Relaxed surfaces of MnCr2O6 (P42/mnm)

Miller indices refer to the conventional cell with roughly a = 4.4 Å, c = 8.7 Å. A slab's termination, or an adsorbate's site, needn't be the most stable one. Unless it was free, the lattice is the bulk crystal's, which may come from another functional.

A (101) slab (12 Cr, 6 Mn and 36 O atoms, net moment 42 μB), relaxed in r2SCAN:
54
Lattice="4.3992 0 0 0 9.739 0 0 0 24.977" pbc="T T F"
O 0.35 3.642 6.104
O 1.849 8.512 6.104
O 3.335 1.584 7.152
O 3.264 6.453 7.152
Cr 4.276 2.926 7.409
Cr 2.323 7.795 7.409
O 1.245 2.537 8.4
O 3.442 4.099 8.397
O 0.954 7.407 8.4
O 3.157 8.968 8.397
Mn 2.229 0.879 8.571
Mn 4.37 5.748 8.571
O 0.883 0.27 9.686
O 1.317 5.139 9.686
O 3.187 1.903 9.921
Cr 2.173 3.472 9.911
O 3.412 6.773 9.921
Cr 0.027 8.342 9.911
O 0.927 2.873 11.118
O 1.273 7.742 11.118
Cr 4.393 1.205 11.175
O 3.142 4.426 11.21
Cr 2.206 6.075 11.175
O 3.457 9.296 11.21
O 1.3 0.557 12.394
O 0.899 5.427 12.394
Mn 0 3.778 12.488
Mn 2.2 8.647 12.488
O 3.5 2.128 12.583
O 3.099 6.998 12.583
Cr 2.194 1.481 13.802
O 1.258 3.129 13.766
Cr 0.006 6.35 13.802
O 0.942 7.998 13.766
O 3.473 4.683 13.859
O 3.126 9.552 13.859
O 0.987 0.783 15.056
Cr 2.226 4.083 15.065
O 1.213 5.652 15.056
Cr 4.372 8.953 15.065
O 3.082 2.416 15.291
O 3.516 7.285 15.291
Mn 0.029 1.807 16.406
Mn 2.17 6.676 16.406
O 3.445 0.148 16.577
O 0.957 3.457 16.58
O 3.154 5.018 16.577
O 1.242 8.326 16.58
Cr 0.124 4.629 17.568
Cr 2.076 9.499 17.568
O 1.135 1.102 17.825
O 1.064 5.971 17.825
O 4.049 3.913 18.873
O 2.55 8.783 18.873

A (110) slab (16 Cr, 8 Mn and 48 O atoms, net moment 56 μB), relaxed in r2SCAN:
72
Lattice="6.2214 0 0 0 8.6888 0 0 0 26.0639" pbc="T T F"
O 0 2.88 7.097
O 0 5.809 7.097
O 0 0 7.183
Cr 0 1.503 8.152
O 1.924 1.477 8.195
O 4.298 1.477 8.195
O 1.924 4.344 8.22
O 4.298 4.344 8.22
Cr 0 7.186 8.152
O 1.924 7.212 8.195
O 4.298 7.212 8.195
Mn 0 4.344 8.277
Mn 3.111 0 8.373
Cr 3.111 2.892 8.532
Cr 3.111 5.797 8.532
O 0 0 9.521
O 0 2.878 9.513
O 0 5.811 9.513
O 3.111 0 10.314
O 3.111 2.903 10.272
O 3.111 5.786 10.272
Mn 0 0 11.356
O 1.227 1.439 11.438
O 4.995 1.439 11.438
Cr 0 2.89 11.405
O 1.232 4.344 11.435
O 4.989 4.344 11.435
Cr 0 5.799 11.405
O 1.227 7.25 11.438
O 4.995 7.25 11.438
Cr 3.111 1.415 11.54
Cr 3.111 7.274 11.54
Mn 3.111 4.344 11.565
O 3.111 2.898 12.738
O 3.111 5.791 12.738
O 3.111 0 12.759
O 0 0 13.305
O 0 2.898 13.326
O 0 5.791 13.326
Cr 0 1.415 14.524
Mn 0 4.344 14.498
Cr 0 7.274 14.524
O 1.884 1.439 14.626
O 4.337 1.439 14.626
O 1.878 4.344 14.629
O 4.343 4.344 14.629
O 1.884 7.25 14.626
O 4.337 7.25 14.626
Mn 3.111 0 14.708
Cr 3.111 2.89 14.659
Cr 3.111 5.799 14.659
O 0 0 15.75
O 0 2.903 15.791
O 0 5.786 15.791
O 3.111 0 16.543
O 3.111 2.878 16.551
O 3.111 5.811 16.551
Cr 0 2.892 17.532
Cr 0 5.797 17.532
Mn 0 0 17.691
O 1.187 4.344 17.844
Mn 3.111 4.344 17.787
O 5.034 4.344 17.844
O 1.187 1.477 17.869
Cr 3.111 1.503 17.912
O 5.034 1.477 17.869
O 1.187 7.212 17.869
Cr 3.111 7.186 17.912
O 5.034 7.212 17.869
O 3.111 0 18.881
O 3.111 2.88 18.967
O 3.111 5.809 18.967

A (001) slab (8 Cr, 4 Mn and 24 O atoms, net moment 28 μB), relaxed in r2SCAN:
36
Lattice="4.3992 0 0 0 4.3992 0 0 0 30.2067" pbc="T T F"
O 3.893 3.975 6.043
O 1.404 1.486 6.931
Cr 0.231 0.313 7.21
O 3.504 0.907 8.473
Mn 2.177 2.259 8.486
O 0.824 3.586 8.473
O 2.997 3.079 9.989
Cr 4.334 0.017 10.062
O 1.225 1.306 10.054
Cr 2.106 2.188 11.45
O 3.441 0.854 11.483
O 0.772 3.523 11.483
O 1.245 1.327 12.913
O 2.977 3.059 12.912
Mn 4.308 4.389 12.934
O 3.445 0.858 14.362
Cr 2.111 2.191 14.354
O 0.777 3.527 14.363
O 1.245 1.326 15.819
O 2.976 3.056 15.819
Cr 4.311 4.392 15.828
Mn 2.108 2.194 17.247
O 3.444 0.857 17.268
O 0.777 3.524 17.269
O 1.241 1.33 18.698
O 2.972 3.06 18.698
Cr 4.305 4.395 18.732
O 3.425 0.878 20.128
Cr 2.134 2.167 20.12
O 0.797 3.504 20.193
O 1.304 1.277 21.709
O 3.024 2.997 21.709
Mn 4.376 4.324 21.696
Cr 2.43 1.871 22.971
O 3.604 0.698 23.251
O 1.694 2.608 24.139

A (201) slab (20 Cr, 10 Mn and 60 O atoms, net moment 70 μB), relaxed in r2SCAN:
90
Lattice="4.3992 0 0 0 17.9259 0 0 0 26.2618" pbc="T T F"
O 0.419 4.88 6.422
O 1.865 17.902 7.441
Cr 4.301 4.469 7.838
O 3.357 3.09 7.871
O 0.605 9.147 7.859
O 3.468 5.87 8.518
Mn 4.358 7.574 8.522
O 0.759 11.808 8.542
O 1.262 4.258 8.906
O 3.25 16.146 8.882
Cr 2.336 17.508 8.876
Cr 0.151 10.263 9.129
O 0.799 14.45 9.226
Mn 2.267 2.644 9.382
O 3.278 8.764 9.407
O 3.166 0.94 9.561
O 1.364 7.052 9.61
Cr 0.188 12.941 9.825
O 0.97 17.287 9.901
O 3.366 11.43 10.033
Cr 2.221 5.461 10.156
O 1.23 9.872 10.445
Mn 0.003 15.652 10.392
O 3.23 3.927 10.491
O 0.915 2.244 10.597
O 3.424 14.135 10.77
Cr 2.234 8.224 10.881
O 1.274 12.586 11.123
Cr 0.063 0.631 11.159
O 3.222 6.668 11.22
O 0.983 5.113 11.485
O 3.489 16.955 11.48
Mn 2.278 11.017 11.561
O 1.291 15.392 11.745
Cr 0.043 3.479 11.86
O 3.175 9.454 11.972
O 3.497 1.861 12.226
O 0.969 7.87 12.219
Cr 2.238 13.84 12.257
O 1.325 0.308 12.468
Mn 0.054 6.27 12.648
O 3.187 12.225 12.635
O 0.998 10.666 12.928
Cr 2.255 16.629 12.881
O 3.545 4.684 13.059
O 1.345 3.092 13.203
O 3.197 15.036 13.334
Cr 0.055 9.074 13.381
Mn 2.253 1.506 13.614
O 0.988 13.477 13.626
O 3.524 7.469 13.794
O 1.298 5.915 14.036
Cr 0.038 11.863 14.005
O 3.169 17.832 14.042
O 0.976 16.248 14.289
Cr 2.242 4.298 14.402
O 3.491 10.31 14.517
Mn 0.078 14.686 14.701
O 3.182 2.664 14.776
O 1.289 8.747 14.781
O 1.022 1.108 15.042
Cr 2.263 7.146 15.103
O 3.474 13.116 15.139
Cr 0.034 17.478 15.381
O 1.225 11.567 15.492
O 3.115 5.533 15.665
O 1.03 3.85 15.771
O 3.429 15.831 15.817
Mn 2.203 10.051 15.87
Cr 0.022 2.316 16.106
O 1.166 14.273 16.229
O 3.17 8.415 16.36
Cr 2.388 12.761 16.437
O 3.563 0.725 16.652
O 0.966 6.837 16.701
Mn 0.067 5.132 16.88
O 1.078 16.939 16.855
O 2.999 11.252 17.036
Cr 2.351 15.439 17.132
O 3.462 3.518 17.356
Cr 0.137 8.194 17.385
O 1.05 9.556 17.38
Mn 2.158 0.203 17.74
O 1.268 1.907 17.743
O 2.959 13.894 17.72
Cr 2.102 3.308 18.424
O 1.158 4.686 18.391
O 2.805 16.555 18.403
O 4.065 7.801 18.821
O 2.619 2.896 19.84
